Relaxed structures from a DFT study of gaseous WO2I; name: iododioxotungsten

They can include metastable forms and fragments. An ion may have rearranged or come apart. Learned potentials proposed many of the starting structures.

The neutral form of WO2I (1 I, 2 O and 1 W atoms, doublet), relaxed in ωB97X-D3(BJ):
4
pbc="F F F"
W -0.24 -0.165 -0.135
O -0.59 0.874 -1.429
O -1.394 -0.027 1.101
I 2.224 -0.682 0.464

The cation of WO2I (1 I, 2 O and 1 W atoms, charge +1, singlet), relaxed in ωB97X-D3(BJ):
4
pbc="F F F"
W -0.375 -0.371 -0.275
O -0.478 1.008 -1.209
O -1.187 -0.002 1.134
I 2.04 -0.634 0.35

The anion of WO2I (1 I, 2 O and 1 W atoms, charge -1, singlet), relaxed in ωB97X-D3(BJ):
4
pbc="F F F"
W -0.186 0.071 -0.021
O -0.691 0.967 -1.405
O -1.421 -0.174 1.157
I 2.298 -0.864 0.269
